Relaxed structures from a DFT study of one HF molecule on free-standing monolayer h-BN with a ten-atom hole (two fused rings) whose 8 rim atoms each carry one H; the relaxed defect's two sides differ

They can include metastable forms, forms that only their symmetry keeps from distorting, and reference structures, such as a clean host or a free molecule. Many lattices were held, and may come from another functional. Learned potentials proposed many of the starting structures, and made any amorphous part.

A sheet (43 B, 1 F, 9 H and 43 N atoms), relaxed in r2SCAN+rVV10:
96
Lattice="14.9898 8.6544 0 -14.9898 8.6544 0 0 0 14" pbc="T T F"
H -0.897 1.911 6.349
H 12.885 8.472 6.344
B -1.916 2.541 6.478
B 11.832 9.037 6.473
N 11.844 10.468 6.502
N -1.88 3.958 6.595
N 10.62 8.302 6.591
B 10.591 11.192 6.616
H 0.64 3.015 6.706
N -4.381 3.972 6.669
N 0.627 4.021 6.716
B -3.131 4.691 6.663
B -0.621 4.691 6.673
N -3.126 6.128 6.728
N -0.628 6.132 6.73
N 9.364 6.131 6.73
B 10.615 6.846 6.672
B -1.875 6.852 6.749
B 8.117 6.85 6.747
N 8.118 8.295 6.726
B 9.36 9.018 6.661
N 9.358 10.461 6.668
N -3.17 14.754 6.717
H -2.293 15.25 6.707
N -6.874 3.967 6.797
B -5.631 4.694 6.757
B 1.877 4.692 6.804
B 6.872 4.688 6.843
N -5.624 6.131 6.804
N 1.877 6.135 6.81
N 4.375 6.133 6.839
N 6.87 6.131 6.799
B -4.375 6.851 6.783
B 0.625 6.851 6.79
B 3.125 6.854 6.837
B 5.622 6.853 6.817
N -4.374 8.291 6.819
N -1.875 8.291 6.801
N 0.624 8.292 6.837
N 5.621 8.295 6.816
B -3.125 9.012 6.821
B -0.625 9.011 6.843
B 6.868 9.016 6.78
N -3.124 10.452 6.843
N 6.867 10.457 6.802
B -4.375 11.174 6.841
B 8.108 11.182 6.756
N -6.87 12.621 6.84
N -4.375 12.614 6.812
B -5.621 13.34 6.792
B -3.126 13.336 6.806
N 3.13 3.965 6.883
N 5.624 3.968 6.895
B -8.123 4.688 6.89
B 4.378 4.692 6.874
N -8.115 6.128 6.934
B -6.873 6.852 6.882
N -6.871 8.293 6.903
N 3.124 8.295 6.858
B -5.624 9.013 6.862
B 1.873 9.014 6.878
B 4.372 9.017 6.857
N -8.117 10.458 6.943
N -5.622 10.454 6.863
N -0.625 10.453 6.896
N 1.873 10.454 6.94
N 4.371 10.457 6.898
B -6.871 11.178 6.882
B -1.875 11.17 6.876
B 5.618 11.179 6.879
N -1.87 12.614 6.887
N 5.623 12.617 6.933
H 2.115 1.944 7.014
B 3.15 2.54 6.983
B -9.364 6.849 7.028
N -9.364 8.294 7.04
B -8.121 9.014 6.963
N -10.617 10.465 7.041
B -9.364 11.18 6.961
B 0.624 11.172 6.96
B 3.122 11.18 6.96
N 0.617 12.615 7.043
N 3.124 12.616 7.04
B -0.626 13.31 6.988
B 4.375 13.338 7.028
H -0.628 14.504 7.024
N -10.6 6.119 7.095
B -10.62 9.01 7.122
B 1.875 13.345 7.122
H -0.528 0.42 7.169
B -11.849 6.84 7.219
N -11.817 8.263 7.265
H -12.698 8.748 7.345
N 1.924 14.756 7.264
H 1.063 15.276 7.341
F -14.853 8.618 7.656
